Relaxed structures from a DFT study of CH3CH2CH2CH adsorbed on Ir(111)

They can include metastable forms and reference structures, such as a clean host or a free molecule. Learned potentials proposed many of the starting structures, and made any amorphous part.

A slab (C4H8Ir96), relaxed in rev-vdW-DF2 with the first 64 atoms held:
108
Lattice="10.9144 0 0 -5.4572 9.4522 0 0 0 30" pbc="T T F"
Ir 1.364 0.788 6
Ir 4.093 0.788 6
Ir 6.822 0.788 6
Ir 9.55 0.788 6
Ir 0 3.151 6
Ir 2.729 3.151 6
Ir 5.457 3.151 6
Ir 8.186 3.151 6
Ir -1.364 5.514 6
Ir 1.364 5.514 6
Ir 4.093 5.514 6
Ir 6.822 5.514 6
Ir -2.729 7.877 6
Ir 0 7.877 6
Ir 2.729 7.877 6
Ir 5.457 7.877 6
Ir 0 0 8.228
Ir 2.729 0 8.228
Ir 5.457 0 8.228
Ir 8.186 0 8.228
Ir -1.364 2.363 8.228
Ir 1.364 2.363 8.228
Ir 4.093 2.363 8.228
Ir 6.822 2.363 8.228
Ir -2.729 4.726 8.228
Ir 0 4.726 8.228
Ir 2.729 4.726 8.228
Ir 5.457 4.726 8.228
Ir -4.093 7.089 8.228
Ir -1.364 7.089 8.228
Ir 1.364 7.089 8.228
Ir 4.093 7.089 8.228
Ir 0 1.575 10.456
Ir 2.729 1.575 10.456
Ir 5.457 1.575 10.456
Ir 8.186 1.575 10.456
Ir -1.364 3.938 10.456
Ir 1.364 3.938 10.456
Ir 4.093 3.938 10.456
Ir 6.822 3.938 10.456
Ir -2.729 6.301 10.456
Ir 0 6.301 10.456
Ir 2.729 6.301 10.456
Ir 5.457 6.301 10.456
Ir -4.093 8.665 10.456
Ir -1.364 8.665 10.456
Ir 1.364 8.665 10.456
Ir 4.093 8.665 10.456
Ir 1.364 0.788 12.684
Ir 4.093 0.788 12.684
Ir 6.822 0.788 12.684
Ir 9.55 0.788 12.684
Ir 0 3.151 12.684
Ir 2.729 3.151 12.684
Ir 5.457 3.151 12.684
Ir 8.186 3.151 12.684
Ir -1.364 5.514 12.684
Ir 1.364 5.514 12.684
Ir 4.093 5.514 12.684
Ir 6.822 5.514 12.684
Ir -2.729 7.877 12.684
Ir 0 7.877 12.684
Ir 2.729 7.877 12.684
Ir 5.457 7.877 12.684
Ir 0.009 0.012 14.913
Ir 2.732 0.013 14.91
Ir 5.458 -0.001 14.898
Ir 8.194 0 14.899
Ir -1.361 2.364 14.894
Ir 1.367 2.351 14.915
Ir 4.091 2.357 14.895
Ir 6.824 2.354 14.909
Ir 0.003 4.719 14.898
Ir 2.735 4.716 14.899
Ir 5.461 4.714 14.895
Ir 8.187 4.717 14.898
Ir -4.09 7.097 14.91
Ir -1.363 7.088 14.903
Ir 1.369 7.087 14.896
Ir 4.1 7.089 14.9
Ir 5.452 1.565 17.079
Ir 8.217 1.559 17.081
Ir -1.35 3.925 17.079
Ir 4.101 3.925 17.078
Ir 6.832 3.921 17.082
Ir 1.373 3.987 17.064
Ir -2.709 6.267 17.08
Ir 0.011 6.3 17.081
Ir 2.749 6.3 17.084
Ir 5.462 6.269 17.082
Ir -4.075 8.59 17.079
Ir -1.335 8.646 17.084
Ir 4.09 8.648 17.081
Ir 1.378 8.659 17.079
Ir 0.025 1.569 17.201
Ir 2.726 1.563 17.209
C 1.373 1.502 18.8
H -3.998 8.782 19.176
H 1.374 2.444 19.377
C 1.292 0.311 19.729
H 4.059 1.155 19.988
H -1.489 8.834 19.958
H 0.254 0.229 20.102
C 3.74 0.276 20.567
C 2.26 0.338 20.922
H 4.36 0.224 21.475
H 2.051 1.257 21.499
H -3.46 8.945 21.581

A slab (C4H8Ir96), relaxed in rev-vdW-DF2 with the first 64 atoms held:
108
Lattice="10.9144 0 0 -5.4572 9.4522 0 0 0 30" pbc="T T F"
Ir 1.364 0.788 6
Ir 4.093 0.788 6
Ir 6.822 0.788 6
Ir 9.55 0.788 6
Ir 0 3.151 6
Ir 2.729 3.151 6
Ir 5.457 3.151 6
Ir 8.186 3.151 6
Ir -1.364 5.514 6
Ir 1.364 5.514 6
Ir 4.093 5.514 6
Ir 6.822 5.514 6
Ir -2.729 7.877 6
Ir 0 7.877 6
Ir 2.729 7.877 6
Ir 5.457 7.877 6
Ir 0 0 8.228
Ir 2.729 0 8.228
Ir 5.457 0 8.228
Ir 8.186 0 8.228
Ir -1.364 2.363 8.228
Ir 1.364 2.363 8.228
Ir 4.093 2.363 8.228
Ir 6.822 2.363 8.228
Ir -2.729 4.726 8.228
Ir 0 4.726 8.228
Ir 2.729 4.726 8.228
Ir 5.457 4.726 8.228
Ir -4.093 7.089 8.228
Ir -1.364 7.089 8.228
Ir 1.364 7.089 8.228
Ir 4.093 7.089 8.228
Ir 0 1.575 10.456
Ir 2.729 1.575 10.456
Ir 5.457 1.575 10.456
Ir 8.186 1.575 10.456
Ir -1.364 3.938 10.456
Ir 1.364 3.938 10.456
Ir 4.093 3.938 10.456
Ir 6.822 3.938 10.456
Ir -2.729 6.301 10.456
Ir 0 6.301 10.456
Ir 2.729 6.301 10.456
Ir 5.457 6.301 10.456
Ir -4.093 8.665 10.456
Ir -1.364 8.665 10.456
Ir 1.364 8.665 10.456
Ir 4.093 8.665 10.456
Ir 1.364 0.788 12.684
Ir 4.093 0.788 12.684
Ir 6.822 0.788 12.684
Ir 9.55 0.788 12.684
Ir 0 3.151 12.684
Ir 2.729 3.151 12.684
Ir 5.457 3.151 12.684
Ir 8.186 3.151 12.684
Ir -1.364 5.514 12.684
Ir 1.364 5.514 12.684
Ir 4.093 5.514 12.684
Ir 6.822 5.514 12.684
Ir -2.729 7.877 12.684
Ir 0 7.877 12.684
Ir 2.729 7.877 12.684
Ir 5.457 7.877 12.684
Ir 2.725 0.002 14.896
Ir 10.912 0.001 14.909
Ir -1.356 2.363 14.898
Ir 1.371 2.365 14.896
Ir 4.091 2.363 14.898
Ir 6.825 2.361 14.899
Ir -2.722 4.726 14.901
Ir 0.017 4.718 14.91
Ir 2.723 4.729 14.916
Ir 5.457 4.728 14.898
Ir -1.352 7.082 14.917
Ir 1.381 7.078 14.911
Ir 4.094 7.081 14.898
Ir 6.818 7.091 14.897
Ir 0.003 9.447 14.901
Ir 2.733 9.444 14.899
Ir 0.013 1.588 17.084
Ir 2.735 1.577 17.078
Ir 5.471 1.563 17.082
Ir 8.201 1.567 17.08
Ir -1.373 3.923 17.081
Ir 4.154 3.904 17.068
Ir 6.839 3.933 17.083
Ir -2.75 6.302 17.083
Ir -0.051 6.334 17.084
Ir 5.458 6.295 17.079
Ir 4.088 8.647 17.085
Ir -4.095 8.666 17.081
Ir -1.376 8.684 17.081
Ir 1.374 8.681 17.081
Ir 1.381 3.948 17.192
Ir 2.727 6.283 17.203
C 1.949 5.167 18.79
H 0.068 6.338 19.057
H 2.74 4.704 19.405
C 0.873 5.772 19.657
H -0.282 3.971 19.882
H 1.304 6.591 20.265
C 0.109 4.776 20.53
H -1.768 5.871 20.606
H 0.827 4.299 21.22
C -1.032 5.435 21.3
H -1.558 4.703 21.928
H -0.664 6.241 21.953

A slab (C4H8Ir96), relaxed in rev-vdW-DF2 with the first 64 atoms held:
108
Lattice="10.9144 0 0 -5.4572 9.4522 0 0 0 30" pbc="T T F"
Ir 1.364 0.788 6
Ir 4.093 0.788 6
Ir 6.822 0.788 6
Ir 9.55 0.788 6
Ir 0 3.151 6
Ir 2.729 3.151 6
Ir 5.457 3.151 6
Ir 8.186 3.151 6
Ir -1.364 5.514 6
Ir 1.364 5.514 6
Ir 4.093 5.514 6
Ir 6.822 5.514 6
Ir -2.729 7.877 6
Ir 0 7.877 6
Ir 2.729 7.877 6
Ir 5.457 7.877 6
Ir 0 0 8.228
Ir 2.729 0 8.228
Ir 5.457 0 8.228
Ir 8.186 0 8.228
Ir -1.364 2.363 8.228
Ir 1.364 2.363 8.228
Ir 4.093 2.363 8.228
Ir 6.822 2.363 8.228
Ir -2.729 4.726 8.228
Ir 0 4.726 8.228
Ir 2.729 4.726 8.228
Ir 5.457 4.726 8.228
Ir -4.093 7.089 8.228
Ir -1.364 7.089 8.228
Ir 1.364 7.089 8.228
Ir 4.093 7.089 8.228
Ir 0 1.575 10.456
Ir 2.729 1.575 10.456
Ir 5.457 1.575 10.456
Ir 8.186 1.575 10.456
Ir -1.364 3.938 10.456
Ir 1.364 3.938 10.456
Ir 4.093 3.938 10.456
Ir 6.822 3.938 10.456
Ir -2.729 6.301 10.456
Ir 0 6.301 10.456
Ir 2.729 6.301 10.456
Ir 5.457 6.301 10.456
Ir -4.093 8.665 10.456
Ir -1.364 8.665 10.456
Ir 1.364 8.665 10.456
Ir 4.093 8.665 10.456
Ir 1.364 0.788 12.684
Ir 4.093 0.788 12.684
Ir 6.822 0.788 12.684
Ir 9.55 0.788 12.684
Ir 0 3.151 12.684
Ir 2.729 3.151 12.684
Ir 5.457 3.151 12.684
Ir 8.186 3.151 12.684
Ir -1.364 5.514 12.684
Ir 1.364 5.514 12.684
Ir 4.093 5.514 12.684
Ir 6.822 5.514 12.684
Ir -2.729 7.877 12.684
Ir 0 7.877 12.684
Ir 2.729 7.877 12.684
Ir 5.457 7.877 12.684
Ir 5.466 0 14.899
Ir 8.193 0.003 14.899
Ir 10.913 -0.001 14.898
Ir 1.364 2.364 14.898
Ir 4.099 2.363 14.901
Ir 6.84 2.354 14.911
Ir 9.545 2.366 14.915
Ir -2.713 4.715 14.91
Ir 0.003 4.719 14.896
Ir 2.725 4.729 14.896
Ir 5.468 4.72 14.914
Ir -4.089 7.083 14.902
Ir -1.36 7.081 14.899
Ir 1.363 7.09 14.909
Ir 4.089 7.091 14.897
Ir -2.724 9.449 14.899
Ir 0.061 1.539 17.065
Ir 2.746 1.569 17.082
Ir 5.449 1.56 17.082
Ir 1.367 3.931 17.078
Ir 4.073 3.939 17.082
Ir 6.766 3.965 17.08
Ir -2.72 6.312 17.083
Ir -0.004 6.284 17.085
Ir 2.727 6.302 17.081
Ir 5.447 6.317 17.083
Ir -4.08 8.651 17.083
Ir -1.349 8.655 17.08
Ir 1.378 8.678 17.085
Ir 4.1 8.666 17.079
Ir 8.197 1.589 17.203
Ir -1.363 3.92 17.187
C 8.815 2.803 18.789
H 6.874 3.801 19.14
H -1.292 2.323 19.366
C 7.794 3.435 19.706
H -2.389 5.457 19.828
H 7.378 2.65 20.368
C -2.608 4.627 20.525
H -0.497 4.095 20.707
H 7.488 4.97 21.179
C -1.362 4.312 21.351
H -1.524 3.444 22.01
H -1.095 5.169 21.985
